Relaxed surfaces of Sc6Al2O (P-3m1)

Miller indices refer to the conventional cell with roughly a = 6.3 Å, c = 5.1 Å. A slab's termination, or an adsorbate's site, needn't be the most stable one. Unless it was free, the lattice is the bulk crystal's, which may come from another functional.

A (02-21) slab (10 Al, 5 O and 30 Sc atoms, net moment 17.3 μB), relaxed in r2SCAN:
45
Lattice="6.232 0 0 -3.116 11.5632 0 0 0 24.8762" pbc="T T F"
Sc 3.116 7.164 7.4
Sc 1.55 1.54 7.525
Sc 4.682 1.54 7.525
O 3.116 11.549 7.609
Al 0 7.454 7.672
Sc 0 4.37 7.795
Sc -1.592 9.981 7.863
Sc 1.592 9.981 7.863
Al 3.116 4.128 7.969
Al 3.116 0.288 9.815
Sc -1.581 6.083 9.824
Sc 1.581 6.083 9.824
Sc 0 0.212 9.874
O 0 4.527 10.003
Sc 1.562 2.962 10.242
Sc 4.67 2.962 10.242
Al 3.116 8.736 10.215
Sc 0 8.805 10.255
Sc 0 4.784 12.237
Al 3.116 4.822 12.247
Sc -1.584 10.59 12.231
Sc 1.584 10.59 12.231
O 0 9.044 12.438
Al 0 1.703 12.629
Sc 3.116 1.741 12.639
Sc -1.584 7.498 12.645
Sc 1.584 7.498 12.645
Sc 1.554 3.563 14.634
Sc 4.678 3.563 14.634
Sc 0 9.283 14.621
Al 3.116 9.352 14.661
O 3.116 1.998 14.873
Sc 3.116 6.313 15.002
Sc 1.535 0.442 15.052
Sc 4.697 0.442 15.052
Al 0 6.237 15.061
Al 0 2.397 16.907
Sc -1.592 8.107 17.013
Sc 1.592 8.107 17.013
Sc 3.116 2.155 17.081
Al 0 10.634 17.204
O 3.116 6.54 17.268
Sc 1.566 4.985 17.351
Sc 4.666 4.985 17.351
Sc 3.116 10.925 17.476

A (02-21) slab with Al4Sc12 beyond the crystal's formula (10 Al, 3 O and 30 Sc atoms, net moment 18.3 μB), relaxed in r2SCAN:
43
Lattice="6.232 0 0 -3.116 11.5632 0 0 0 24.8762" pbc="T T F"
Sc 3.116 7.138 7.379
Sc 1.591 1.617 7.481
Sc 4.641 1.617 7.481
Al 0 7.414 7.678
Sc 0 4.384 7.81
Sc -1.566 9.924 7.869
Sc 1.566 9.924 7.869
Al 3.116 4.16 8
Al 3.116 0.285 9.794
Sc -1.583 6.087 9.836
Sc 1.583 6.087 9.836
Sc 0 0.211 9.851
O 0 4.531 10.02
Al 3.116 8.732 10.217
Sc 1.559 2.966 10.252
Sc 4.673 2.966 10.252
Sc 0 8.803 10.263
Sc 0 4.792 12.248
Sc -1.588 10.589 12.227
Sc 1.588 10.589 12.227
Al 3.116 4.821 12.251
O 0 9.044 12.438
Al 0 1.704 12.625
Sc 3.116 1.733 12.628
Sc -1.588 7.499 12.649
Sc 1.588 7.499 12.649
Sc 1.557 3.559 14.624
Sc 4.675 3.559 14.624
Sc 0 9.285 14.613
Al 3.116 9.356 14.659
O 3.116 1.994 14.856
Sc 1.533 0.438 15.04
Sc 4.699 0.438 15.04
Sc 3.116 6.314 15.025
Al 0 6.24 15.082
Al 0 2.365 16.876
Sc -1.566 8.164 17.007
Sc 1.566 8.164 17.007
Sc 3.116 2.141 17.066
Al 0 10.674 17.198
Sc 1.525 4.908 17.395
Sc 4.707 4.908 17.395
Sc 3.116 10.95 17.497

A (02-21) slab with Al8Sc24 beyond the crystal's formula (10 Al, 1 O and 30 Sc atoms, net moment 17.8 μB), relaxed in r2SCAN:
41
Lattice="6.232 0 0 -3.116 11.5632 0 0 0 24.8762" pbc="T T F"
Sc 3.116 7.18 7.353
Sc 1.588 1.66 7.489
Sc 4.644 1.66 7.489
Sc 0 4.47 7.641
Al 0 7.458 7.657
Sc -1.564 9.961 7.862
Sc 1.564 9.961 7.862
Al 3.116 4.198 7.959
Al 3.116 0.303 9.787
Sc -1.597 6.105 9.8
Sc 1.597 6.105 9.8
Sc 0 0.229 9.862
Sc 1.572 2.981 10.244
Sc 4.66 2.981 10.244
Al 3.116 8.75 10.205
Sc 0 8.816 10.256
Al 3.116 4.821 12.242
Sc -1.59 10.592 12.235
Sc 1.59 10.592 12.235
Sc 0 4.792 12.3
O 0 9.044 12.438
Al 0 1.704 12.634
Sc 3.116 1.733 12.576
Sc -1.59 7.496 12.641
Sc 1.59 7.496 12.641
Sc 1.544 3.544 14.633
Sc 4.688 3.544 14.633
Sc 0 9.273 14.62
Al 3.116 9.338 14.671
Sc 3.116 6.296 15.015
Sc 1.519 0.42 15.076
Sc 4.713 0.42 15.076
Al 0 6.223 15.089
Al 0 2.327 16.918
Sc -1.564 8.127 17.014
Sc 1.564 8.127 17.014
Sc 3.116 2.055 17.235
Al 0 10.63 17.219
Sc 1.528 4.865 17.387
Sc 4.704 4.865 17.387
Sc 3.116 10.908 17.523

A (02-21) slab with Sc14O2 beyond the crystal's formula (6 Al, 5 O and 32 Sc atoms, net moment 16.1 μB), relaxed in r2SCAN:
43
Lattice="6.232 0 0 -3.116 11.5632 0 0 0 29.5926" pbc="T T F"
Sc 1.198 1.702 9.771
Sc 4.329 1.195 9.872
Sc 2.984 4.376 9.873
Sc -1.425 7.481 9.939
O 2.939 11.46 10.014
Sc -1.377 10.425 10.149
Sc -0.22 4.306 10.235
Sc 1.823 9.564 10.152
Sc 1.371 6.229 11.951
Sc 6.121 0.22 12.225
Al 3.021 0.371 12.322
O -0.092 4.533 12.41
Sc 4.458 5.934 12.369
Sc 4.629 2.895 12.544
Sc 1.572 3.109 12.497
Al 3.171 8.737 12.578
Sc -0.086 8.886 12.552
Sc -0.048 4.742 14.602
Sc -1.603 10.579 14.6
Al 3.072 4.806 14.652
Sc 1.546 10.618 14.684
O 0.019 9.044 14.796
Al -0.044 1.719 14.941
Sc 1.546 7.471 14.909
Sc 3.068 1.783 14.99
Sc -1.603 7.51 14.993
Sc 1.513 3.63 17.049
Sc -0.086 9.202 17.04
Al 3.171 9.351 17.015
Sc 4.688 3.416 17.096
Sc 1.342 0.591 17.224
O 3.024 1.992 17.182
Al -0.095 6.154 17.271
Sc 3.005 6.305 17.368
Sc 4.487 0.296 17.642
Sc 2.896 2.219 19.358
Sc -1.377 7.663 19.444
Sc 1.823 8.525 19.441
O 2.939 6.629 19.578
Sc -0.132 2.149 19.719
Sc 1.213 5.33 19.721
Sc -1.425 10.607 19.654
Sc 4.314 4.823 19.821

A (02-21) slab with Al2Sc4O beyond the crystal's formula (10 Al, 5 O and 28 Sc atoms, net moment 13.7 μB), relaxed in r2SCAN:
43
Lattice="6.232 0 0 -3.116 11.5632 0 0 0 24.8762" pbc="T T F"
Sc 3.22 7.235 7.423
Sc 4.633 1.48 7.612
Al 0.009 7.477 7.671
O 2.891 11.466 7.742
Sc -0.041 4.425 7.812
Sc -1.581 10.25 7.799
Sc 1.579 9.901 7.944
Al 3.203 4.279 8.025
Sc 1.588 6.104 9.785
Sc -0.005 0.269 9.876
Al 3.138 0.28 9.903
Sc -1.557 6.092 9.865
O 0.038 4.528 10.016
Sc 1.589 2.949 10.071
Al 3.139 8.745 10.234
Sc 4.686 2.992 10.291
Sc -0.063 8.852 10.258
Sc 0.075 4.766 12.247
Al 3.119 4.814 12.248
Sc -1.571 10.604 12.238
Sc 1.599 10.572 12.234
O 0 9.044 12.438
Al -0.003 1.711 12.628
Sc 3.041 1.759 12.63
Sc -1.599 7.516 12.642
Sc 1.571 7.484 12.639
Sc 4.662 3.533 14.585
Sc 0.063 9.236 14.619
Al 3.093 9.343 14.642
Sc 1.527 3.576 14.805
O 3.078 1.997 14.86
Sc 4.673 0.433 15.011
Al -0.022 6.245 14.973
Sc 3.121 6.256 15
Sc 1.528 0.421 15.092
Al -0.087 2.246 16.851
Sc -1.579 8.187 16.932
Sc 3.157 2.1 17.064
O 3.341 6.622 17.134
Sc 1.581 7.838 17.077
Al -0.009 10.611 17.205
Sc 4.715 5.046 17.264
Sc 3.012 10.853 17.453

A (02-21) slab with Al4Sc10 beyond the crystal's formula (10 Al, 3 O and 28 Sc atoms, net moment 13.9 μB), relaxed in r2SCAN:
41
Lattice="6.232 0 0 -3.116 11.5632 0 0 0 24.8762" pbc="T T F"
Sc 3.191 7.248 7.402
Sc 3.895 1.588 7.66
Al 0.024 7.437 7.676
Sc -0.053 4.374 7.849
Sc -1.494 10.094 7.849
Sc 1.56 9.938 7.876
Al 3.154 4.343 8.038
Sc -0.071 0.291 9.779
Sc -1.545 6.128 9.847
Sc 1.6 6.105 9.814
Al 3.106 0.239 9.978
O 0.028 4.521 10.004
Sc 1.594 2.92 10.082
Al 3.139 8.771 10.204
Sc 4.65 3.014 10.313
Sc -0.004 8.827 10.267
Sc 0.076 4.761 12.229
Sc -1.598 10.594 12.215
Sc 1.587 10.579 12.24
Al 3.119 4.827 12.271
O 0 9.044 12.438
Al -0.003 1.698 12.605
Sc 3.04 1.764 12.647
Sc -1.587 7.509 12.636
Sc 1.598 7.494 12.661
Sc 4.698 3.511 14.563
Sc 0.004 9.261 14.61
Al 3.093 9.317 14.672
Sc 1.522 3.605 14.794
O 3.088 2.004 14.873
Al 0.01 6.286 14.898
Sc 4.661 0.397 15.03
Sc 1.516 0.42 15.062
Sc 3.187 6.234 15.097
Al -0.038 2.182 16.838
Sc 3.169 2.151 17.028
Sc 1.494 7.994 17.027
Sc -1.56 8.15 17
Sc -0.779 4.937 17.216
Al -0.024 10.651 17.201
Sc 3.041 10.84 17.475

A (02-21) slab with Al8Sc22 beyond the crystal's formula (10 Al, 1 O and 28 Sc atoms, net moment 13 μB), relaxed in r2SCAN:
39
Lattice="6.232 0 0 -3.116 11.5632 0 0 0 24.8762" pbc="T T F"
Sc 3.193 7.316 7.38
Al 0.033 7.502 7.65
Sc 3.957 1.622 7.655
Sc -0.032 4.474 7.692
Sc 1.565 9.984 7.874
Sc -1.489 10.18 7.851
Al 3.167 4.399 7.977
Sc -0.069 0.308 9.835
Sc 1.617 6.131 9.789
Sc -1.549 6.17 9.802
Al 3.115 0.254 9.972
Sc 1.631 2.921 9.97
Al 3.143 8.804 10.194
Sc 4.648 3.057 10.284
Sc -0.002 8.851 10.262
Sc -1.599 10.598 12.233
Sc 0.088 4.744 12.297
Al 3.132 4.829 12.26
Sc 1.583 10.598 12.264
O 0 9.044 12.438
Al -0.016 1.696 12.616
Sc 3.028 1.781 12.579
Sc -1.583 7.49 12.612
Sc 1.599 7.49 12.644
Sc 4.7 3.468 14.592
Sc 0.002 9.237 14.614
Al 3.089 9.285 14.682
Sc 1.485 3.604 14.906
Al 0.001 6.271 14.904
Sc 3.185 6.217 15.042
Sc 1.499 0.394 15.087
Sc 4.665 0.355 15.074
Al -0.051 2.126 16.899
Sc 1.489 7.908 17.026
Sc -1.565 8.104 17.002
Sc 3.148 2.051 17.185
Sc -0.841 4.903 17.221
Al -0.033 10.586 17.226
Sc 3.039 10.772 17.496
